Relaxed structures from a DFT study of interstitial H near the interface of amorphous HfO2 on amorphous InGaZnO4

They can include metastable forms and reference structures, such as a clean host or a free molecule. Learned potentials proposed many of the starting structures, and made any amorphous part.

A periodic cell (Ga20HHf40In20O160Zn20, charge +1), relaxed in r2SCAN:
261
Lattice="11 0 0 0 11 0 0 0 26.3517" pbc="T T T"
O 7.885 1.035 0.055
O 6.063 8.389 0.105
In 1.729 9.308 0.245
O 4.385 5.701 0.439
O 5.183 0.081 0.466
Ga 0.879 4.336 0.717
O 3.447 8.261 0.671
In 9.54 2.162 0.893
O 10.381 5.591 0.882
Zn 5.233 2.021 1
O 0.216 7.958 1.123
O 7.631 9.778 1.534
Zn 6.981 7.498 1.602
O 7.186 5.428 1.692
In 4.844 9.568 1.827
O 0.744 10.296 1.85
In 1.884 1.043 1.909
In 9.699 9.563 1.862
O 0.75 2.84 1.981
O 1.847 5.364 1.99
Zn 7.269 0.599 2.065
O 3.659 2.155 2.198
Ga 9.001 5.514 2.234
In 3.644 6.598 2.209
O 6.626 2.427 2.349
O 8.792 7.46 2.303
Ga 0.66 6.771 2.481
O 9.257 0.861 2.646
O 9.228 3.665 2.643
O 5.362 7.75 2.789
O 3.2 10.446 2.834
Zn 2.956 3.775 2.905
Zn 6.19 4.214 2.902
O 1.992 7.83 3.135
O 5.846 10.866 3.398
O 4.508 4.89 3.472
O 10.461 5.934 3.643
Ga 1.612 9.619 3.581
Zn 4.227 0.938 3.715
Zn 8.143 2.456 3.84
In 0.105 3.848 3.788
O 10.335 9.301 3.93
O 1.222 0.628 4.095
O 7.66 6.002 4.53
In 9.121 7.613 4.515
In 10.188 0.389 4.593
O 1.994 4 4.591
In 5.785 7.196 4.761
Ga 6.834 10.39 4.846
O 6.772 3.281 5.024
O 3.67 6.828 4.966
O 7.29 8.663 4.995
O 8.165 0.692 5.227
O 10.197 2.647 5.199
O 3.734 1.74 5.391
O 2.053 9.444 5.446
In 3.645 4.812 5.558
Ga 7.262 4.822 5.884
In 2.011 0.643 6.089
Zn 5.425 2.177 6.052
Ga 2.99 8.022 6.136
O 5.971 0.101 6.333
O 5.636 5.606 6.327
O 9.916 7.541 6.473
O 10.951 10.767 6.503
O 4.749 8.484 6.723
Zn 0.383 8.826 6.763
Ga 10.627 3.076 6.941
Ga 7.728 1 7.078
O 0.069 4.788 7.431
O 8.333 4.918 7.388
O 1.815 7.461 7.423
Ga 4.866 10.159 7.471
O 0.988 1.944 7.617
O 3.269 4.505 7.585
Ga 9.761 6.12 7.577
O 6.449 2.269 7.697
Zn 5.545 6.971 7.726
O 3.134 10.753 7.71
O 9.18 2.191 7.761
Zn 1.735 5.631 8.084
O 8.441 10.627 8.085
In 10.386 0.423 8.447
O 7.184 7.28 8.693
O 0.582 9.571 8.846
In 7.784 3.49 8.906
O 5.726 10.422 9.057
Zn 2.026 2.285 9.162
In 7.546 9.203 9.248
Ga 4.19 4.546 9.259
O 4.496 6.455 9.26
O 10.248 6.704 9.324
Ga 2.365 10.019 9.251
Zn 5.486 1.408 9.425
O 3.926 2.689 9.56
O 6.082 4.492 10.013
O 3.624 8.918 9.999
O 2.384 5.408 10.11
Ga 10.889 8.358 10.069
O 2.159 0.481 10.299
O 7.155 1.987 10.264
O 10.068 0.971 10.421
Ga 3.138 7.155 10.53
O 9.014 3.992 10.559
In 6.309 6.607 10.552
O 9.262 9.063 10.595
Ga 9.615 5.714 10.757
O 1.331 2.756 10.954
O 1.379 7.912 11.083
O 6.475 8.788 11.099
Ga 4.902 9.864 11.085
O 5.069 0.688 11.318
In 8.266 0.654 11.334
Zn 0.636 0.648 11.548
In 3.393 1.85 11.578
Ga 1.703 4.411 11.621
O 8.169 6.445 11.615
Zn 6.715 3.349 11.687
O 10.988 5.216 11.887
O 4.521 6.77 11.884
O 3.49 3.936 12.143
In 9.819 3.224 12.401
In 8.552 8.466 12.524
O 0.289 9.993 12.567
O 4.208 9.443 12.778
O 7.901 2.183 12.87
Ga 4.452 5.251 12.888
Ga 1.054 8.37 12.956
O 8.065 10.523 13.015
O 6.173 4.55 13.139
O 10.766 1.595 13.204
O 10.373 7.513 13.316
O 2.654 1.064 13.35
Zn 5.536 8.31 13.445
O 1.989 6.736 13.499
O 1.198 3.952 13.608
Zn 7.743 5.807 13.68
O 7.208 7.643 13.841
Zn 10.237 10.746 13.928
O 9.374 4.617 13.955
Hf 0.188 5.748 14.03
Zn 3.3 10.381 14.16
Hf 1.4 2.131 14.471
Hf 7.406 0.995 14.61
O 4.242 5.54 14.728
O 1.861 8.912 14.742
O 5.647 2.285 15.046
Hf 3.051 7.263 15.26
O 4.736 8.295 15.31
Hf 5.695 4.26 15.386
O 8.947 10.896 15.372
O 0.655 0.333 15.524
H 2.397 4.804 15.473
O 8.42 2.381 15.71
O 7.372 5.221 15.657
O 6.087 10.857 15.725
O 1.805 5.496 15.823
O 2.843 2.717 15.857
O 0.057 2.8 15.943
O 10.352 5.985 15.883
O 3.336 10.801 16.063
Hf 9.221 4.271 16.166
Hf 4.53 1.306 16.521
Hf 9.975 1.151 16.572
Hf 1.271 9.746 16.721
Hf 5.891 9.071 16.804
O 7.533 8.018 16.922
O 2.371 7.79 17.099
O 10.814 8.225 17.151
O 5.389 4.247 17.316
Hf 0.62 6.387 17.523
Hf 1.744 3.298 17.552
O 10.89 4.328 17.682
O 10.476 10.581 17.796
O 8.326 4.612 17.928
O 5.092 7.403 17.869
O 5.848 1.457 18.037
Hf 6.757 6.096 18.138
Hf 9.046 8.724 18.147
O 9.303 1.941 18.308
O 3.46 2.254 18.276
O 2.254 10.214 18.345
O 5.114 9.9 18.541
O 7.939 10.363 18.531
O 2.113 5.124 18.576
O 0.999 1.904 18.673
Hf 3.563 8.47 19.017
Hf 5.225 3.204 19.159
O 8.115 7.164 19.209
Hf 9.796 3.727 19.299
O 10.597 6.173 19.3
Hf 9.693 0.376 19.65
Hf 2.573 0.794 19.701
O 5.841 5.276 19.677
O 1.679 7.739 19.672
Hf 6.32 0.237 19.755
O 9.983 8.97 19.968
O 6.852 2.495 20.164
O 4.568 1.253 20.377
Hf 1.387 5.747 20.413
O 8.627 4.754 20.522
O 0.54 0.136 20.619
O 3.017 9.896 20.608
O 0.403 4.022 20.696
O 4.279 7.572 20.65
O 9.705 2.163 20.765
O 4.166 3.816 20.788
O 8.119 0.141 20.905
Hf 9.252 6.655 20.926
Hf 0.8 9.098 21.043
O 2.275 1.988 21.369
O 5.994 9.908 21.448
Hf 4.678 5.701 21.595
O 0.165 7.001 21.745
Hf 7.534 3.527 21.753
Hf 0.388 2.22 21.879
O 7.918 7.808 21.859
O 2.556 5.92 22.002
Hf 4.128 2.317 22.326
O 6.517 5.192 22.277
Hf 4.195 9.208 22.265
Hf 7.911 9.76 22.395
O 2.088 8.671 22.597
O 10.088 9.531 22.566
O 4.028 0.206 22.838
O 8.957 5.613 22.849
O 6.161 2.404 22.872
O 5.096 7.368 23.09
O 4.157 4.274 23.212
O 8.71 2.882 23.268
O 0.613 0.802 23.446
O 0.41 3.389 23.512
Hf 1.535 6.957 23.477
Hf 7.251 6.709 23.566
O 8.52 0.098 24.004
O 7.261 8.744 24.112
O 3.263 2.104 24.292
Hf 9.691 4.407 24.357
Hf 10.402 10.405 24.374
O 3.968 9.248 24.507
O 6.122 0.29 24.565
Hf 7.307 1.978 24.589
O 0.093 6.009 24.6
O 2.956 6.325 24.708
Hf 4.123 0.225 24.872
O 5.896 5.819 24.886
O 0.62 8.61 24.886
Hf 1.204 2.051 25.003
Hf 4.007 4.335 25.181
O 8.493 6.326 25.253
Hf 4.589 7.404 25.326
O 8.243 3.587 25.627
O 5.573 3.047 25.723
Hf 7.273 10.009 25.79
O 10.792 0.797 25.913
O 10.751 3.335 25.919
Hf 10.155 7.262 25.874
O 9.304 9.238 25.904
O 2.265 3.676 26.01
O 2.379 0.374 26.11
Zn 6.857 4.816 26.25

A periodic cell (Ga20HHf40In20O160Zn20, charge +1), relaxed in r2SCAN:
261
Lattice="11 0 0 0 11 0 0 0 26.3517" pbc="T T T"
O 7.885 1.043 0.038
O 6.067 8.406 0.082
In 1.721 9.341 0.225
O 4.374 5.732 0.437
O 5.185 0.094 0.463
Ga 0.876 4.359 0.719
O 3.438 8.291 0.671
In 9.522 2.182 0.893
O 10.386 5.626 0.886
Zn 5.239 2.034 0.991
O 0.209 7.996 1.111
O 7.638 9.787 1.521
Zn 7.001 7.537 1.589
O 7.194 5.457 1.688
In 4.839 9.588 1.825
In 1.893 1.062 1.922
In 9.703 9.587 1.868
O 0.749 10.321 1.85
O 0.777 2.869 1.991
O 1.851 5.392 1.981
Zn 7.271 0.603 2.06
O 3.675 2.167 2.199
Ga 9.004 5.54 2.245
In 3.646 6.623 2.217
O 6.65 2.438 2.328
O 8.804 7.486 2.315
Ga 0.657 6.794 2.459
O 9.242 3.688 2.642
O 9.258 0.88 2.654
O 5.377 7.772 2.774
O 3.208 10.465 2.843
Zn 2.95 3.793 2.875
Zn 6.204 4.219 2.875
O 1.988 7.847 3.131
O 4.524 4.89 3.444
O 5.862 10.878 3.403
O 10.477 5.958 3.645
Ga 1.615 9.634 3.581
Zn 4.244 0.956 3.719
Zn 8.163 2.463 3.833
In 0.117 3.871 3.794
O 10.358 9.319 3.937
O 1.236 0.645 4.103
O 7.706 6.005 4.525
In 9.16 7.624 4.536
In 10.211 0.403 4.613
O 2.013 4.018 4.578
In 5.827 7.201 4.736
Ga 6.858 10.399 4.846
O 3.707 6.838 4.93
O 6.796 3.28 5.021
O 7.322 8.672 4.993
O 8.194 0.691 5.242
O 10.207 2.661 5.199
O 3.764 1.749 5.4
O 2.079 9.457 5.44
In 3.69 4.812 5.515
Ga 7.301 4.82 5.876
In 2.041 0.645 6.093
Zn 5.46 2.175 6.064
Ga 3.025 8.03 6.105
O 6.004 0.106 6.338
O 5.674 5.614 6.297
O 9.935 7.549 6.51
O 10.981 10.777 6.527
O 4.782 8.49 6.7
Zn 0.415 8.834 6.78
Ga 10.652 3.081 6.939
Ga 7.771 0.999 7.092
O 0.098 4.794 7.414
O 8.369 4.9 7.386
O 1.859 7.46 7.394
O 3.322 4.485 7.537
Ga 4.899 10.156 7.469
O 1.021 1.956 7.608
Ga 9.78 6.117 7.61
O 6.491 2.266 7.706
Zn 5.603 6.984 7.689
O 3.169 10.75 7.713
O 9.227 2.188 7.786
Zn 1.782 5.622 8.012
O 8.495 10.65 8.123
In 10.445 0.436 8.496
O 7.247 7.256 8.659
In 7.831 3.482 8.921
O 0.62 9.551 8.85
O 5.774 10.409 9.045
Zn 2.053 2.287 9.152
Ga 4.263 4.547 9.188
O 4.546 6.458 9.206
In 7.591 9.181 9.213
Ga 2.403 10.021 9.255
Zn 5.515 1.389 9.428
O 10.303 6.643 9.372
O 3.96 2.701 9.556
O 6.13 4.486 9.976
O 2.428 5.422 10.021
O 3.66 8.932 10.029
Ga 10.926 8.331 10.069
O 2.143 0.492 10.271
O 7.185 1.97 10.273
O 10.125 0.96 10.498
In 6.361 6.594 10.526
Ga 3.188 7.153 10.488
O 9.084 3.933 10.591
O 9.292 9.026 10.572
Ga 9.709 5.641 10.823
O 1.353 2.778 10.935
O 1.414 7.875 11.074
O 6.55 8.761 11.063
Ga 4.977 9.823 11.12
In 8.282 0.596 11.312
O 5.069 0.665 11.308
Ga 1.766 4.45 11.49
Zn 0.709 0.557 11.644
In 3.398 1.863 11.555
O 8.222 6.374 11.613
Zn 6.765 3.307 11.694
O 4.558 6.745 11.804
O 0.084 5.1 11.978
O 3.456 3.95 12.178
In 9.908 3.095 12.399
In 8.571 8.399 12.491
O 0.221 9.89 12.568
Ga 4.492 5.267 12.84
O 4.37 9.392 12.832
O 7.927 2.106 12.882
Ga 1.044 8.286 12.954
O 8.091 10.461 12.999
O 6.175 4.496 13.107
O 2.587 0.915 13.19
O 10.863 1.54 13.306
O 10.384 7.415 13.334
O 2.014 6.661 13.452
Zn 7.789 5.711 13.646
Zn 5.614 8.311 13.701
O 7.274 7.559 13.836
O 1.354 3.794 13.86
Zn 10.089 10.69 13.885
O 9.463 4.499 13.957
Hf 0.21 5.707 14.141
Zn 3.322 10.259 14.115
H 2.193 4.096 14.245
Hf 7.322 0.979 14.605
Hf 1.535 1.69 14.701
O 4.261 5.563 14.673
O 1.865 8.839 14.727
O 5.609 2.276 15.086
Hf 3.003 7.169 15.278
Hf 5.617 4.249 15.406
O 8.766 10.846 15.404
O 0.403 0.089 15.475
O 4.698 8.299 15.459
O 7.344 5.124 15.575
O 8.383 2.35 15.7
O 5.91 10.84 15.695
O 2.958 0.115 15.833
O 2.93 2.747 15.847
O 1.635 5.687 15.818
O 10.163 5.988 15.89
O 0.186 2.575 16.055
Hf 9.129 4.257 16.175
Hf 4.49 1.275 16.54
Hf 9.854 1.107 16.569
Hf 1.195 9.649 16.713
O 7.515 7.806 16.917
Hf 5.972 9.103 16.953
O 2.37 7.855 17.145
O 10.737 8.212 17.127
O 5.379 4.364 17.343
Hf 0.555 6.369 17.441
Hf 1.72 3.314 17.506
O 10.834 4.309 17.618
O 10.278 10.557 17.825
O 8.269 4.613 17.944
O 5.87 1.549 18.012
O 5.133 7.526 18.032
Hf 8.956 8.68 18.147
Hf 6.739 6.115 18.168
O 9.27 1.933 18.326
O 3.439 2.257 18.26
O 7.478 10.078 18.279
O 2.112 10.291 18.307
O 4.832 10.108 18.403
O 2.059 5.126 18.541
O 0.977 1.994 18.771
Hf 3.491 8.532 19.01
Hf 5.2 3.252 19.167
Hf 9.809 3.735 19.301
O 10.558 6.126 19.314
O 8.1 7.16 19.27
Hf 6.264 0.28 19.675
Hf 9.815 0.407 19.684
Hf 2.558 0.831 19.694
O 5.802 5.306 19.727
O 1.629 7.774 19.68
O 9.955 9.046 19.932
O 6.812 2.519 20.184
O 4.55 1.286 20.362
Hf 1.367 5.774 20.372
O 8.616 4.735 20.524
O 2.982 9.928 20.588
O 8.112 0.068 20.687
O 0.575 0.164 20.663
O 0.384 4.061 20.732
O 4.224 7.617 20.664
O 9.716 2.171 20.79
O 4.128 3.841 20.79
Hf 9.243 6.625 20.95
Hf 0.771 9.105 21.055
O 2.276 2.011 21.383
O 5.975 9.947 21.403
Hf 4.652 5.739 21.589
O 0.14 7.038 21.746
Hf 7.498 3.563 21.764
Hf 0.4 2.275 21.897
O 7.921 7.83 21.857
O 2.524 5.933 21.986
Hf 4.176 9.227 22.249
Hf 4.115 2.344 22.326
O 6.496 5.231 22.286
Hf 7.891 9.786 22.33
O 10.074 9.582 22.529
O 2.079 8.687 22.592
O 4.019 0.226 22.829
O 6.145 2.425 22.883
O 8.936 5.63 22.857
O 5.086 7.403 23.087
O 4.144 4.3 23.212
O 8.69 2.922 23.271
O 0.607 0.837 23.455
O 0.402 3.424 23.537
Hf 1.525 6.968 23.463
Hf 7.232 6.749 23.567
O 8.501 0.144 23.94
O 7.252 8.797 24.069
O 3.254 2.125 24.291
Hf 9.681 4.428 24.367
Hf 10.374 10.441 24.354
O 3.946 9.271 24.506
O 6.109 0.318 24.563
Hf 7.296 2.003 24.587
O 0.077 6.037 24.594
O 2.944 6.345 24.7
Hf 4.114 0.246 24.862
O 5.882 5.848 24.884
O 0.602 8.643 24.869
Hf 1.198 2.066 25.019
Hf 4.001 4.359 25.18
O 8.478 6.364 25.255
Hf 4.568 7.428 25.329
O 8.238 3.608 25.641
O 5.568 3.074 25.724
Hf 7.259 10.028 25.77
O 10.774 0.811 25.911
O 10.742 3.353 25.936
Hf 10.146 7.298 25.862
O 9.285 9.267 25.872
O 2.26 3.699 26.01
O 2.374 0.406 26.113
Zn 6.857 4.854 26.244

A periodic cell (Ga20HHf40In20O160Zn20, charge +1), relaxed in r2SCAN:
261
Lattice="11 0 0 0 11 0 0 0 26.3517" pbc="T T T"
O 7.871 1.046 0.056
O 6.054 8.403 0.106
In 1.723 9.321 0.235
O 4.382 5.713 0.439
O 5.181 0.091 0.463
Ga 0.878 4.351 0.714
O 3.438 8.274 0.67
In 9.525 2.178 0.883
O 10.385 5.611 0.894
Zn 5.234 2.029 0.989
O 0.212 7.976 1.121
O 7.631 9.785 1.535
Zn 6.99 7.522 1.597
O 7.19 5.447 1.687
In 4.84 9.577 1.821
In 1.886 1.055 1.903
In 9.7 9.573 1.862
O 0.745 10.309 1.851
O 0.765 2.86 1.985
O 1.849 5.38 1.986
Zn 7.266 0.605 2.063
O 3.664 2.166 2.193
Ga 9.001 5.531 2.245
In 3.642 6.614 2.205
O 6.624 2.435 2.347
O 8.795 7.475 2.316
Ga 0.658 6.783 2.473
O 9.253 0.882 2.649
O 9.231 3.682 2.642
O 5.366 7.761 2.783
O 3.203 10.46 2.832
Zn 2.948 3.787 2.886
Zn 6.186 4.224 2.866
O 1.989 7.84 3.139
O 5.851 10.872 3.402
O 4.514 4.894 3.459
Ga 1.615 9.632 3.575
Zn 4.235 0.953 3.708
O 10.469 5.95 3.651
Zn 8.145 2.466 3.827
In 0.11 3.862 3.786
O 10.342 9.315 3.935
O 1.229 0.643 4.093
O 7.684 6.005 4.526
In 9.139 7.624 4.527
In 10.198 0.405 4.592
O 2.002 4.011 4.586
In 5.807 7.195 4.744
Ga 6.843 10.394 4.846
O 6.792 3.277 5.033
O 3.692 6.838 4.956
O 7.301 8.667 5.004
O 8.177 0.69 5.232
O 10.207 2.658 5.197
O 3.75 1.751 5.391
O 2.07 9.461 5.44
In 3.669 4.814 5.531
Ga 7.284 4.824 5.878
In 2.026 0.654 6.082
Zn 5.443 2.18 6.052
Ga 3.009 8.036 6.118
O 5.987 0.106 6.34
O 5.657 5.611 6.316
O 9.922 7.555 6.496
O 10.966 10.78 6.506
O 4.761 8.495 6.726
Zn 0.398 8.84 6.76
Ga 10.641 3.088 6.935
Ga 7.746 1.006 7.076
O 0.084 4.8 7.424
O 8.354 4.917 7.385
O 1.835 7.479 7.407
Ga 4.878 10.167 7.475
O 1.003 1.957 7.614
O 3.296 4.508 7.558
Ga 9.771 6.127 7.595
O 6.465 2.271 7.703
Zn 5.574 6.983 7.706
O 3.15 10.772 7.713
O 9.2 2.196 7.761
Zn 1.76 5.644 8.034
O 8.463 10.646 8.101
In 10.41 0.441 8.454
O 7.223 7.269 8.671
O 0.596 9.579 8.848
In 7.813 3.491 8.906
O 5.748 10.423 9.06
Zn 2.049 2.291 9.151
Ga 4.237 4.552 9.21
O 4.536 6.459 9.246
In 7.572 9.193 9.221
Ga 2.38 10.029 9.246
Zn 5.502 1.416 9.415
O 10.29 6.687 9.351
O 3.944 2.707 9.556
O 6.111 4.485 9.991
O 2.396 5.451 10.048
O 3.646 8.931 9.987
Ga 10.907 8.363 10.069
O 2.16 0.493 10.291
O 7.181 1.982 10.263
O 10.082 0.976 10.441
O 9.089 3.974 10.53
In 6.355 6.593 10.534
Ga 3.17 7.173 10.509
O 9.274 9.054 10.591
Ga 9.691 5.684 10.791
O 1.356 2.778 10.947
O 1.397 7.917 11.078
O 6.516 8.779 11.074
Ga 4.944 9.867 11.072
In 8.265 0.608 11.311
O 5.078 0.702 11.306
Ga 1.733 4.461 11.514
Zn 0.653 0.617 11.558
In 3.39 1.858 11.576
O 8.213 6.401 11.613
Zn 6.693 3.292 11.686
O 4.556 6.77 11.857
O 0.041 5.141 11.967
O 3.466 3.961 12.131
In 9.797 3.172 12.378
In 8.532 8.426 12.507
O 0.281 9.975 12.57
O 4.26 9.427 12.755
O 7.904 2.133 12.867
Ga 4.484 5.252 12.854
Ga 1.06 8.345 12.955
O 8.098 10.488 13.007
O 6.174 4.505 13.11
O 10.827 1.616 13.208
O 2.67 0.991 13.315
O 10.37 7.504 13.342
O 1.983 6.68 13.442
Zn 5.506 8.231 13.47
Zn 7.757 5.744 13.683
O 1.371 3.926 13.78
O 7.198 7.578 13.813
Zn 10.162 10.704 13.894
O 9.432 4.548 13.961
Hf 0.149 5.785 14.139
H 2.191 4.244 14.193
Zn 3.331 10.285 14.152
Hf 7.375 0.967 14.619
Hf 1.417 1.89 14.562
O 4.202 5.477 14.687
O 1.848 8.849 14.723
O 5.619 2.253 15.058
Hf 2.967 7.141 15.262
O 4.694 8.213 15.305
Hf 5.645 4.226 15.398
O 8.914 10.869 15.376
O 0.595 0.238 15.508
O 7.345 5.151 15.606
O 8.379 2.339 15.719
O 6.043 10.82 15.708
O 2.849 2.631 15.84
O 1.601 5.676 15.81
O 10.142 6.02 15.908
O 0.059 2.725 15.95
O 3.273 10.78 16.026
Hf 9.173 4.239 16.193
Hf 4.508 1.258 16.531
Hf 9.935 1.127 16.589
Hf 1.281 9.701 16.736
Hf 5.836 9.019 16.777
O 7.509 8.03 16.923
O 2.385 7.851 17.129
O 10.782 8.243 17.136
O 5.371 4.271 17.326
Hf 1.734 3.336 17.495
Hf 0.571 6.397 17.458
O 10.859 4.332 17.631
O 10.463 10.591 17.829
O 8.283 4.615 17.941
O 5.076 7.395 17.898
O 5.839 1.463 18.029
Hf 6.733 6.1 18.173
Hf 9.021 8.743 18.152
O 9.302 1.978 18.306
O 3.45 2.264 18.253
O 2.235 10.261 18.344
O 2.084 5.137 18.542
O 5.082 9.918 18.499
O 7.94 10.396 18.548
O 1.004 1.98 18.685
Hf 3.532 8.491 19.018
Hf 5.199 3.203 19.155
O 8.096 7.179 19.211
Hf 9.816 3.78 19.311
O 10.566 6.11 19.317
Hf 6.298 0.244 19.749
Hf 9.659 0.417 19.656
Hf 2.545 0.831 19.692
O 5.822 5.277 19.702
O 1.646 7.763 19.675
O 9.962 8.925 19.978
O 6.824 2.489 20.16
O 4.543 1.264 20.363
Hf 1.377 5.764 20.382
O 8.61 4.772 20.532
O 0.501 0.157 20.614
O 4.252 7.58 20.65
O 2.989 9.914 20.606
O 0.412 4.032 20.718
O 9.676 2.203 20.767
O 4.144 3.82 20.787
O 8.096 0.163 20.919
Hf 9.248 6.681 20.926
Hf 0.776 9.113 21.047
O 2.257 1.988 21.384
O 5.973 9.914 21.431
Hf 4.664 5.708 21.599
Hf 7.521 3.524 21.737
O 0.157 7.014 21.747
Hf 0.37 2.235 21.878
O 7.893 7.822 21.857
O 2.54 5.924 21.99
Hf 4.112 2.326 22.324
O 6.509 5.193 22.282
Hf 4.173 9.216 22.256
Hf 7.889 9.771 22.396
O 2.073 8.679 22.597
O 10.066 9.544 22.565
O 4.02 0.214 22.833
O 6.147 2.408 22.868
O 8.958 5.644 22.858
O 5.083 7.377 23.085
O 4.146 4.282 23.211
O 8.692 2.901 23.267
O 0.6 0.813 23.449
O 0.396 3.397 23.517
Hf 1.527 6.957 23.462
Hf 7.243 6.717 23.559
O 8.507 0.109 24.008
O 7.248 8.754 24.114
O 3.251 2.11 24.289
Hf 9.684 4.419 24.352
Hf 10.39 10.416 24.373
O 3.953 9.258 24.505
O 6.112 0.298 24.56
Hf 7.291 1.992 24.586
O 0.089 6.018 24.604
O 2.951 6.335 24.704
Hf 4.115 0.234 24.865
O 5.887 5.831 24.883
O 0.607 8.624 24.883
Hf 1.195 2.062 25.002
Hf 4.005 4.348 25.181
O 8.483 6.334 25.263
Hf 4.58 7.416 25.32
O 8.242 3.593 25.632
O 5.57 3.055 25.714
Hf 7.265 10.021 25.787
O 10.781 0.811 25.916
O 10.746 3.352 25.923
Hf 10.15 7.273 25.871
O 9.294 9.248 25.904
O 2.263 3.687 26.008
O 2.372 0.386 26.11
Zn 6.876 4.849 26.237
